Relaxed structures from a DFT study of interstitial Mo in SiC (P63mc)

They can include metastable forms and reference structures, such as a clean host or a free molecule. Learned potentials proposed many of the starting structures, and made any amorphous part.

A periodic cell (C200MoSi200, charge +1, net moment 1 μB), relaxed in DD-r2SCAN (15.1% exact exchange):
401
Lattice="15.3472 0 0 -7.6736 13.291 0 0 0 20.0951" pbc="T T T"
Si 1.535 7.975 -0.001
Si 4.603 7.975 -0.001
Si 3.069 10.633 -0.001
C 3.069 0 1.878
C 9.208 -0.001 1.882
C 12.277 -0.001 1.882
C -1.533 2.657 1.882
C 1.537 2.66 1.876
C 4.601 2.66 1.876
C 7.671 2.657 1.882
C 10.742 2.658 1.885
C -3.07 5.317 1.885
C 0.001 5.318 1.882
C 3.069 5.317 1.883
C 6.137 5.318 1.882
C 9.208 5.317 1.885
C -4.605 7.977 1.882
C -1.534 7.976 1.882
C 1.535 7.975 1.884
C 4.603 7.975 1.884
C 7.672 7.976 1.882
C -3.068 10.635 1.876
C 0 10.633 1.883
C 3.069 10.633 1.884
C 6.138 10.633 1.883
C 9.205 10.635 1.876
C -1.535 13.289 1.876
C 7.673 13.289 1.876
Si 0.007 1.768 2.494
Si 3.069 1.772 2.503
Si 6.13 1.768 2.494
Si 9.207 1.769 2.504
Si 12.278 1.769 2.504
Si -1.532 4.432 2.504
Si 1.535 4.43 2.507
Si 4.602 4.43 2.507
Si 7.67 4.432 2.504
Si 10.742 4.431 2.508
Si -3.068 7.091 2.504
Si 0.001 7.09 2.51
Si 3.069 7.089 2.511
Si 6.137 7.09 2.51
Si 9.205 7.091 2.504
Si -1.535 9.748 2.507
Si 1.534 9.747 2.511
Si 4.603 9.747 2.511
Si 7.673 9.748 2.507
Si -4.605 9.756 2.494
Si -6.139 12.406 2.503
Si -3.071 12.406 2.503
Si -0.001 12.404 2.507
Si 3.069 12.404 2.51
Si 6.139 12.404 2.507
C 0.016 1.763 4.38
C 3.069 1.77 4.393
C 6.122 1.763 4.38
C 9.204 1.77 4.399
C 12.281 1.77 4.399
C -1.531 4.429 4.399
C 1.536 4.429 4.399
C 4.602 4.429 4.399
C 7.669 4.429 4.399
C 10.742 4.431 4.407
C -3.07 7.093 4.399
C -0.001 7.089 4.403
C 3.069 7.089 4.402
C 6.138 7.089 4.403
C 9.207 7.093 4.399
C -1.536 9.749 4.399
C 1.534 9.747 4.402
C 4.604 9.747 4.402
C 7.674 9.749 4.399
C -4.605 9.766 4.38
C -6.138 12.406 4.393
C -3.072 12.407 4.393
C -0.002 12.405 4.399
C 3.069 12.405 4.403
C 6.14 12.405 4.399
Si 3.069 0 5.015
Si -1.509 2.643 4.972
Si 7.647 2.643 4.972
Si 1.541 2.657 5.013
Si 4.596 2.657 5.013
Si 10.742 2.656 5.01
Si -3.068 5.318 5.01
Si 0.006 5.318 5.02
Si 3.069 5.317 5.021
Si 6.132 5.318 5.02
Si 9.205 5.318 5.01
Si -4.605 8.005 4.972
Si -1.532 7.98 5.02
Si 1.535 7.976 5.022
Si 4.602 7.976 5.022
Si 7.669 7.98 5.02
Si -6.141 10.641 5.013
Si -3.068 10.641 5.013
Si 0 10.633 5.021
Si 3.069 10.632 5.022
Si 6.138 10.633 5.021
Si -7.669 13.286 5.013
Si -1.541 13.286 5.013
Si 1.532 13.286 5.02
Si 4.606 13.286 5.02
C 3.069 0 6.901
C -1.428 2.597 6.855
C 7.566 2.597 6.855
C 10.742 2.619 6.905
C 1.552 2.653 6.9
C 4.586 2.653 6.9
C -3.035 5.337 6.905
C 0.011 5.316 6.909
C 3.069 5.316 6.906
C 6.127 5.316 6.908
C 9.173 5.337 6.905
C -1.53 7.985 6.908
C 1.536 7.976 6.908
C 4.602 7.976 6.908
C 7.668 7.985 6.909
C -4.605 8.099 6.855
C -0.001 10.634 6.906
C 3.069 10.631 6.908
C 6.139 10.634 6.906
C -6.143 10.651 6.9
C -3.066 10.651 6.9
C -7.66 13.279 6.9
C -1.549 13.279 6.9
C 1.528 13.282 6.908
C 4.61 13.282 6.908
Si 9.01 3.43 7.447
Si 12.475 3.43 7.448
Si 10.743 6.432 7.448
Si 7.649 0.843 7.538
Si 13.836 0.843 7.538
Si 1.541 0.883 7.535
Si 4.597 0.883 7.535
Si 10.742 0.858 7.544
Si 0.05 3.546 7.538
Si 3.069 3.544 7.535
Si 6.088 3.546 7.538
Si -1.51 6.217 7.544
Si 1.542 6.206 7.537
Si 4.596 6.206 7.537
Si 7.648 6.217 7.544
Si -3.044 8.904 7.538
Si 0.006 8.866 7.537
Si 3.069 8.861 7.538
Si 6.131 8.866 7.537
Si 9.182 8.904 7.538
Si -4.605 11.527 7.535
Si -1.536 11.52 7.535
Si 1.533 11.511 7.537
Si 4.605 11.511 7.537
Si 7.674 11.52 7.535
Mo 10.742 4.431 8.328
C 1.537 0.885 9.426
C 4.601 0.885 9.426
C 7.661 0.875 9.426
C 10.742 0.862 9.428
C 13.824 0.875 9.426
C 0.015 3.54 9.426
C 3.069 3.545 9.426
C 6.123 3.54 9.426
C -1.514 6.215 9.429
C 1.539 6.204 9.427
C 4.599 6.204 9.427
C 7.652 6.215 9.428
C -3.066 8.877 9.426
C 0.003 8.864 9.427
C 3.069 8.861 9.427
C 6.135 8.864 9.427
C 9.204 8.877 9.426
C -4.605 11.523 9.426
C -1.535 11.519 9.426
C 1.533 11.514 9.427
C 4.605 11.514 9.427
C 7.673 11.519 9.426
C 9.135 3.503 9.492
C 12.35 3.503 9.491
C 10.743 6.287 9.492
Si 3.069 0 10.051
Si -1.498 2.637 10.071
Si 7.636 2.637 10.071
Si 10.742 2.59 10.1
Si 1.544 2.654 10.053
Si 4.593 2.654 10.053
Si 0.015 5.314 10.053
Si 3.069 5.316 10.051
Si 6.123 5.314 10.053
Si -3.011 5.351 10.1
Si 9.149 5.351 10.1
Si -4.605 8.018 10.071
Si -1.53 7.989 10.053
Si 1.536 7.976 10.051
Si 4.602 7.976 10.051
Si 7.668 7.989 10.053
Si -6.141 10.644 10.053
Si -3.069 10.644 10.053
Si -0.001 10.633 10.051
Si 3.069 10.631 10.051
Si 6.139 10.633 10.051
Si -7.665 13.285 10.053
Si -1.544 13.285 10.053
Si 1.524 13.28 10.053
Si 4.613 13.28 10.053
C 0.003 -0.001 11.935
C 3.069 0 11.934
C 6.135 -0.001 11.935
C 9.205 -0.001 11.934
C 12.28 -0.001 11.934
C -1.523 2.651 11.947
C 1.537 2.657 11.935
C 4.601 2.657 11.935
C 7.66 2.651 11.947
C 0.002 5.315 11.934
C 3.069 5.316 11.933
C 6.136 5.315 11.934
C -4.605 7.99 11.947
C -1.536 7.978 11.934
C 1.534 7.975 11.933
C 4.604 7.975 11.933
C 7.673 7.978 11.934
C -6.139 10.637 11.935
C -3.07 10.637 11.935
C -0.001 10.634 11.933
C 3.069 10.633 11.933
C 6.139 10.634 11.933
C 10.742 2.653 11.956
C -3.065 5.32 11.956
C 9.203 5.32 11.956
Si 0.009 1.767 12.573
Si 3.069 1.771 12.566
Si 6.129 1.767 12.573
Si 9.197 1.766 12.574
Si 12.287 1.766 12.574
Si -1.525 4.425 12.574
Si 1.537 4.429 12.565
Si 4.601 4.429 12.565
Si 7.662 4.425 12.574
Si 10.742 4.431 12.571
Si -3.07 7.101 12.574
Si 0.001 7.09 12.563
Si 3.069 7.089 12.563
Si 6.137 7.09 12.563
Si 9.207 7.101 12.574
Si 1.534 9.747 12.563
Si 4.604 9.747 12.563
Si -4.605 9.758 12.573
Si -1.535 9.751 12.565
Si 7.673 9.751 12.565
Si -6.138 12.406 12.566
Si -3.071 12.406 12.566
Si -0.003 12.404 12.565
Si 3.069 12.404 12.563
Si 6.141 12.404 12.565
C 0.003 1.771 14.458
C 3.069 1.772 14.454
C 6.135 1.771 14.458
C 9.206 1.771 14.458
C 12.279 1.771 14.458
C -1.533 4.429 14.458
C 1.535 4.43 14.453
C 4.603 4.43 14.453
C 7.671 4.429 14.458
C 10.743 4.431 14.455
C -3.07 7.092 14.458
C -0.001 7.089 14.452
C 3.069 7.089 14.451
C 6.139 7.089 14.451
C 9.208 7.092 14.458
C -1.535 9.748 14.453
C 1.534 9.747 14.451
C 4.604 9.747 14.451
C 7.673 9.748 14.453
C -4.605 9.751 14.458
C -6.139 12.406 14.454
C -3.07 12.406 14.454
C -0.001 12.405 14.453
C 3.069 12.406 14.452
C 6.139 12.405 14.453
Si 0 -0.001 15.076
Si 3.069 0 15.075
Si 6.137 -0.001 15.076
Si -1.532 2.657 15.078
Si 1.536 2.658 15.076
Si 4.602 2.658 15.076
Si 7.67 2.657 15.078
Si 10.743 2.657 15.076
Si -3.069 5.317 15.076
Si 0.002 5.317 15.076
Si 3.069 5.317 15.073
Si 6.136 5.317 15.075
Si 9.207 5.317 15.076
Si -4.605 7.978 15.078
Si -1.534 7.977 15.076
Si 1.535 7.975 15.073
Si 4.603 7.975 15.073
Si 7.671 7.977 15.076
Si -6.14 10.635 15.076
Si -3.069 10.635 15.076
Si 0 10.633 15.073
Si 3.069 10.633 15.073
Si 6.138 10.633 15.073
Si 1.534 13.289 15.076
Si 4.604 13.289 15.076
C -0.001 0 16.957
C 3.069 0 16.956
C 6.139 0 16.957
C 9.208 0 16.957
C 12.277 0 16.957
C -1.535 2.658 16.959
C 1.535 2.659 16.957
C 4.603 2.659 16.957
C 7.673 2.658 16.959
C 10.743 2.658 16.958
C -3.07 5.317 16.958
C 0 5.317 16.957
C 3.069 5.318 16.956
C 6.138 5.317 16.957
C 9.208 5.317 16.958
C -4.605 7.975 16.959
C -1.534 7.975 16.957
C 1.534 7.975 16.956
C 4.603 7.975 16.956
C 7.672 7.975 16.957
C -6.14 10.633 16.957
C -3.069 10.633 16.957
C 0 10.633 16.956
C 3.069 10.633 16.956
C 6.138 10.633 16.956
Si 1.534 0.886 17.583
Si 4.604 0.886 17.583
Si 7.673 0.886 17.584
Si 10.743 0.886 17.585
Si 13.812 0.886 17.584
Si 0 3.545 17.584
Si 3.069 3.546 17.583
Si 6.138 3.545 17.584
Si 9.208 3.544 17.585
Si 12.277 3.544 17.585
Si -1.535 6.203 17.585
Si 1.535 6.204 17.584
Si 4.603 6.204 17.584
Si 7.672 6.203 17.585
Si 10.743 6.203 17.585
Si -3.069 8.861 17.584
Si 0.001 8.861 17.584
Si 3.069 8.861 17.584
Si 6.137 8.861 17.584
Si 9.207 8.861 17.584
Si -4.605 11.519 17.583
Si -1.534 11.519 17.583
Si 1.535 11.518 17.584
Si 4.603 11.518 17.584
Si 7.672 11.519 17.583
C 1.534 0.886 19.472
C 4.604 0.886 19.472
C 7.674 0.886 19.474
C 10.742 0.886 19.475
C 13.811 0.886 19.474
C 0 3.545 19.473
C 3.069 3.546 19.471
C 6.138 3.545 19.474
C 9.208 3.545 19.475
C 12.277 3.545 19.475
C -1.535 6.203 19.475
C 1.535 6.204 19.474
C 4.603 6.204 19.474
C 7.673 6.203 19.475
C 10.743 6.203 19.475
C -3.069 8.861 19.474
C 0 8.861 19.474
C 3.069 8.861 19.474
C 6.138 8.861 19.474
C 9.207 8.861 19.474
C -4.605 11.519 19.472
C -1.534 11.518 19.471
C 1.535 11.519 19.474
C 4.603 11.519 19.474
C 7.672 11.518 19.471
Si -0.001 -0.001 20.088
Si 3.069 0 20.089
Si 6.138 -0.001 20.088
Si 9.208 -0.001 20.092
Si 12.277 -0.001 20.092
Si -1.535 2.658 20.091
Si 1.536 2.659 20.088
Si 4.602 2.659 20.088
Si 7.672 2.658 20.091
Si 10.742 2.658 20.092
Si -3.07 5.317 20.092
Si 0 5.317 20.092
Si 3.069 5.317 20.092
Si 6.137 5.317 20.092
Si 9.208 5.317 20.092
Si -4.605 7.976 20.091
Si -1.534 7.975 20.092
Si 7.672 7.975 20.092
Si -6.141 10.634 20.088
Si -3.068 10.634 20.088
Si 0 10.633 20.092
Si 6.138 10.633 20.093

A periodic cell (C200MoSi200), relaxed in DD-r2SCAN (15.1% exact exchange):
401
Lattice="15.3472 0 0 -7.6736 13.291 0 0 0 20.0951" pbc="T T T"
Si 9.208 0.001 -0.001
Si 12.277 0.001 -0.001
Si -1.536 2.659 -0.001
Si 7.674 2.659 -0.001
Si 10.742 2.66 0.001
Si -3.071 5.316 0.001
Si -0.001 5.317 -0.001
Si 3.069 5.318 -0.001
Si 6.139 5.317 -0.001
Si 9.209 5.316 0.001
Si -4.605 7.974 -0.001
Si -1.535 7.975 -0.001
Si 1.534 7.975 0
Si 4.604 7.975 0
Si 7.673 7.975 -0.001
Si 0 10.633 -0.001
Si 3.069 10.633 0
Si 6.138 10.633 -0.001
C 3.069 0 1.877
C 9.208 0 1.884
C 12.277 0 1.884
C -1.535 2.658 1.885
C 1.537 2.66 1.875
C 4.601 2.66 1.875
C 7.672 2.658 1.885
C 10.742 2.66 1.888
C -0.001 5.317 1.884
C 3.069 5.318 1.883
C 6.138 5.317 1.884
C 9.209 5.316 1.888
C 12.276 5.316 1.888
C -4.605 7.976 1.885
C -1.535 7.975 1.884
C 1.534 7.975 1.885
C 4.604 7.975 1.885
C 7.673 7.975 1.884
C -3.067 10.634 1.875
C 0 10.633 1.883
C 3.069 10.633 1.885
C 6.138 10.633 1.883
C 9.205 10.634 1.875
C -1.535 13.289 1.875
C 7.673 13.289 1.875
Si 0.007 1.768 2.496
Si 3.069 1.772 2.503
Si 6.131 1.768 2.496
Si 9.209 1.771 2.513
Si 12.276 1.771 2.513
Si -1.535 4.433 2.513
Si 1.535 4.431 2.51
Si 4.603 4.431 2.51
Si 7.673 4.433 2.513
Si 10.742 4.431 2.522
Si -3.068 7.088 2.513
Si 0 7.089 2.514
Si 3.069 7.089 2.513
Si 6.138 7.089 2.514
Si 9.206 7.088 2.513
Si -1.535 9.748 2.51
Si 1.534 9.747 2.513
Si 4.603 9.747 2.513
Si 7.673 9.748 2.51
Si -4.605 9.755 2.496
Si -6.139 12.406 2.503
Si -3.07 12.406 2.503
Si -0.001 12.405 2.51
Si 3.069 12.405 2.514
Si 6.139 12.405 2.51
C 0.017 1.763 4.378
C 3.069 1.77 4.392
C 6.121 1.763 4.378
C 9.207 1.772 4.405
C 12.278 1.771 4.405
C -1.534 4.43 4.405
C 1.535 4.429 4.4
C 4.603 4.429 4.4
C 7.672 4.43 4.405
C 10.742 4.431 4.42
C -3.07 7.09 4.405
C -0.001 7.089 4.405
C 3.069 7.089 4.403
C 6.138 7.089 4.405
C 9.207 7.09 4.405
C -1.536 9.749 4.4
C 1.534 9.747 4.403
C 4.604 9.747 4.403
C 7.674 9.749 4.4
C -4.605 9.767 4.378
C -6.138 12.406 4.392
C -3.072 12.406 4.392
C -0.002 12.405 4.4
C 3.069 12.405 4.405
C 6.14 12.405 4.4
Si 3.069 0 5.016
Si -1.51 2.644 4.98
Si 7.648 2.644 4.98
Si 1.541 2.656 5.014
Si 4.597 2.656 5.014
Si 10.742 2.66 5.042
Si 0.003 5.317 5.027
Si 3.069 5.316 5.024
Si 6.135 5.317 5.027
Si 9.209 5.316 5.042
Si 12.276 5.316 5.042
Si -4.605 8.004 4.98
Si -1.534 7.978 5.027
Si 1.535 7.975 5.026
Si 4.603 7.975 5.026
Si 7.671 7.978 5.027
Si -6.14 10.64 5.014
Si -3.069 10.64 5.014
Si -0.001 10.633 5.024
Si 3.069 10.633 5.025
Si 6.139 10.633 5.024
Si -7.669 13.287 5.014
Si -1.541 13.287 5.014
Si 1.532 13.288 5.027
Si 4.606 13.288 5.027
C -1.427 2.596 6.847
C 7.564 2.596 6.847
C -4.605 8.101 6.847
C 3.069 0 6.901
C 10.743 2.624 6.935
C 1.553 2.652 6.899
C 4.585 2.652 6.899
C -3.04 5.334 6.935
C 0.011 5.316 6.911
C 3.069 5.316 6.908
C 6.126 5.316 6.911
C 9.178 5.334 6.935
C -1.53 7.986 6.911
C 1.536 7.976 6.909
C 4.602 7.976 6.909
C 7.668 7.986 6.911
C -0.001 10.634 6.908
C 3.069 10.631 6.909
C 6.139 10.634 6.908
C -6.143 10.653 6.899
C -3.066 10.653 6.899
C -7.659 13.279 6.899
C -1.55 13.279 6.899
C 1.527 13.282 6.911
C 4.61 13.282 6.911
Si 7.647 0.847 7.538
Si 13.838 0.847 7.538
Si 1.541 0.883 7.535
Si 4.597 0.883 7.535
Si 8.995 3.422 7.508
Si 12.49 3.422 7.508
Si 0.047 3.542 7.538
Si 3.069 3.543 7.536
Si 6.091 3.542 7.538
Si 1.54 6.205 7.539
Si 4.597 6.205 7.539
Si 10.743 6.449 7.508
Si -3.048 8.903 7.538
Si 0.004 8.865 7.539
Si 3.069 8.861 7.539
Si 6.134 8.865 7.539
Si 9.186 8.903 7.538
Si -4.605 11.527 7.535
Si -1.536 11.52 7.536
Si 1.533 11.513 7.539
Si 4.605 11.513 7.539
Si 7.674 11.52 7.536
Si 10.742 0.865 7.554
Si -1.516 6.214 7.554
Si 7.654 6.214 7.554
Mo 10.742 4.431 8.372
C 1.539 0.884 9.426
C 4.599 0.884 9.426
C 7.653 0.866 9.426
C 10.742 0.867 9.433
C 13.832 0.866 9.426
C 0.027 3.537 9.426
C 3.069 3.544 9.426
C 6.111 3.537 9.426
C -1.518 6.213 9.434
C 1.538 6.204 9.428
C 4.599 6.204 9.428
C 7.656 6.213 9.433
C -3.063 8.889 9.426
C 0.003 8.864 9.428
C 3.069 8.861 9.428
C 6.135 8.864 9.428
C 9.201 8.889 9.426
C -4.605 11.524 9.426
C -1.536 11.519 9.426
C 1.533 11.515 9.428
C 4.605 11.515 9.428
C 7.673 11.519 9.426
C 9.078 3.47 9.456
C 12.407 3.47 9.456
C 10.743 6.353 9.456
Si 0.008 5.312 10.049
Si 3.069 5.316 10.049
Si 6.13 5.312 10.049
Si -1.535 7.984 10.049
Si 1.535 7.975 10.049
Si 4.603 7.975 10.049
Si 7.673 7.984 10.049
Si -0.001 10.633 10.049
Si 3.069 10.632 10.049
Si 6.139 10.633 10.049
Si 1.526 13.286 10.049
Si 4.612 13.286 10.049
Si 3.069 0 10.051
Si -1.488 2.631 10.068
Si 7.626 2.631 10.068
Si 10.742 2.63 10.066
Si 1.547 2.655 10.052
Si 4.591 2.655 10.052
Si -3.045 5.331 10.066
Si 9.183 5.331 10.066
Si -4.605 8.03 10.068
Si -6.143 10.646 10.052
Si -3.067 10.646 10.052
Si -7.664 13.282 10.052
Si -1.545 13.282 10.052
C 3.069 0 11.936
C 9.204 0 11.933
C 12.281 0 11.933
C -1.514 2.647 11.948
C 7.652 2.647 11.948
C 1.539 2.655 11.937
C 4.599 2.655 11.937
C 10.742 2.66 11.936
C 0.002 5.314 11.933
C 3.069 5.316 11.933
C 6.136 5.314 11.933
C 9.209 5.316 11.936
C 12.276 5.316 11.936
C -4.605 7.999 11.948
C -1.536 7.978 11.933
C 1.534 7.975 11.933
C 4.604 7.975 11.933
C 7.674 7.978 11.933
C -6.139 10.639 11.937
C -3.071 10.639 11.937
C -0.002 10.634 11.933
C 3.069 10.633 11.933
C 6.139 10.634 11.933
C -7.669 13.289 11.937
C -1.54 13.289 11.937
Si 0.01 1.766 12.574
Si 3.069 1.771 12.566
Si 6.127 1.766 12.574
Si 9.2 1.772 12.559
Si 12.285 1.772 12.559
Si -1.53 4.424 12.559
Si 1.536 4.428 12.562
Si 4.602 4.428 12.562
Si 7.668 4.424 12.559
Si 10.742 4.431 12.552
Si -3.073 7.097 12.559
Si -0.002 7.088 12.559
Si 3.069 7.088 12.561
Si 6.139 7.088 12.559
Si 9.211 7.097 12.559
Si -1.537 9.75 12.562
Si 1.534 9.747 12.561
Si 4.604 9.747 12.561
Si 7.674 9.75 12.562
Si -4.605 9.76 12.574
Si -6.138 12.406 12.566
Si -3.071 12.406 12.566
Si -0.003 12.405 12.562
Si 3.069 12.407 12.559
Si 6.141 12.405 12.562
C 10.742 4.431 14.447
C -0.001 7.089 14.45
C 6.139 7.089 14.45
C 3.069 12.406 14.45
C 0.004 1.77 14.46
C 3.069 1.772 14.455
C 6.134 1.77 14.46
C 9.207 1.772 14.45
C 12.278 1.772 14.45
C -1.535 4.43 14.45
C 1.534 4.43 14.453
C 4.603 4.43 14.453
C 7.673 4.43 14.45
C -3.07 7.089 14.45
C 3.069 7.089 14.451
C 9.208 7.089 14.45
C -1.536 9.748 14.453
C 1.534 9.747 14.451
C 4.604 9.747 14.451
C 7.674 9.748 14.453
C -4.605 9.752 14.46
C -6.139 12.406 14.455
C -3.071 12.406 14.455
C -0.001 12.406 14.453
C 6.139 12.406 14.453
Si 0 -0.001 15.076
Si 3.069 0 15.075
Si 6.137 -0.001 15.076
Si 9.208 0.001 15.071
Si 12.277 0.001 15.071
Si -1.534 2.658 15.072
Si 1.536 2.658 15.076
Si 4.602 2.658 15.076
Si 7.672 2.658 15.072
Si 10.742 2.659 15.069
Si -3.071 5.316 15.069
Si -0.001 5.317 15.071
Si 3.069 5.317 15.072
Si 6.139 5.317 15.071
Si 9.208 5.316 15.069
Si -4.605 7.976 15.072
Si -1.536 7.975 15.071
Si 1.534 7.975 15.071
Si 4.604 7.975 15.071
Si 7.673 7.975 15.071
Si -6.14 10.635 15.076
Si -3.07 10.635 15.076
Si 0 10.633 15.072
Si 3.069 10.633 15.071
Si 6.138 10.633 15.072
C -0.001 0 16.958
C 3.069 0 16.957
C 6.139 0 16.958
C 9.208 0.001 16.956
C 12.277 0.001 16.956
C -1.536 2.659 16.956
C 1.535 2.66 16.958
C 4.603 2.66 16.958
C 7.673 2.659 16.956
C 10.742 2.659 16.955
C -3.07 5.317 16.955
C -0.001 5.317 16.956
C 3.069 5.318 16.956
C 6.139 5.317 16.956
C 9.208 5.317 16.955
C -4.605 7.975 16.956
C -1.535 7.975 16.956
C 1.534 7.975 16.955
C 4.604 7.975 16.955
C 7.673 7.975 16.956
C -6.14 10.633 16.958
C -3.069 10.633 16.958
C 0 10.633 16.956
C 3.069 10.633 16.955
C 6.137 10.633 16.956
Si 1.534 0.887 17.583
Si 4.604 0.887 17.583
Si 7.674 0.887 17.584
Si 10.742 0.887 17.584
Si 13.811 0.887 17.584
Si -0.001 3.545 17.584
Si 3.069 3.546 17.584
Si 6.139 3.545 17.584
Si 9.208 3.545 17.584
Si 12.277 3.545 17.584
Si -1.536 6.203 17.584
Si 1.534 6.203 17.584
Si 4.604 6.203 17.583
Si 7.674 6.203 17.584
Si 10.742 6.202 17.584
Si -3.07 8.86 17.584
Si 0 8.861 17.583
Si 3.069 8.861 17.583
Si 6.138 8.861 17.583
Si 9.208 8.86 17.584
Si -4.605 11.519 17.583
Si -1.534 11.519 17.584
Si 1.535 11.519 17.583
Si 4.603 11.519 17.583
Si 7.672 11.519 17.584
C 1.534 0.887 19.472
C 4.604 0.887 19.472
C 7.674 0.887 19.474
C 10.742 0.887 19.475
C 13.811 0.887 19.474
C -0.001 3.545 19.474
C 3.069 3.547 19.471
C 6.139 3.545 19.474
C 9.208 3.545 19.475
C 12.277 3.545 19.475
C -1.536 6.202 19.475
C 1.534 6.203 19.474
C 4.604 6.203 19.474
C 7.674 6.202 19.475
C 10.742 6.202 19.475
C -3.07 8.86 19.474
C 0 8.861 19.474
C 3.069 8.861 19.474
C 6.138 8.861 19.474
C 9.208 8.86 19.474
C -4.605 11.519 19.472
C -1.534 11.518 19.471
C 1.535 11.519 19.474
C 4.603 11.519 19.474
C 7.671 11.518 19.471
Si 3.069 0 20.09
Si 6.139 -0.001 20.089
Si 15.346 -0.001 20.089
Si 1.535 2.66 20.089
Si 4.603 2.66 20.089
Si -3.068 10.633 20.089
Si 9.206 10.633 20.089
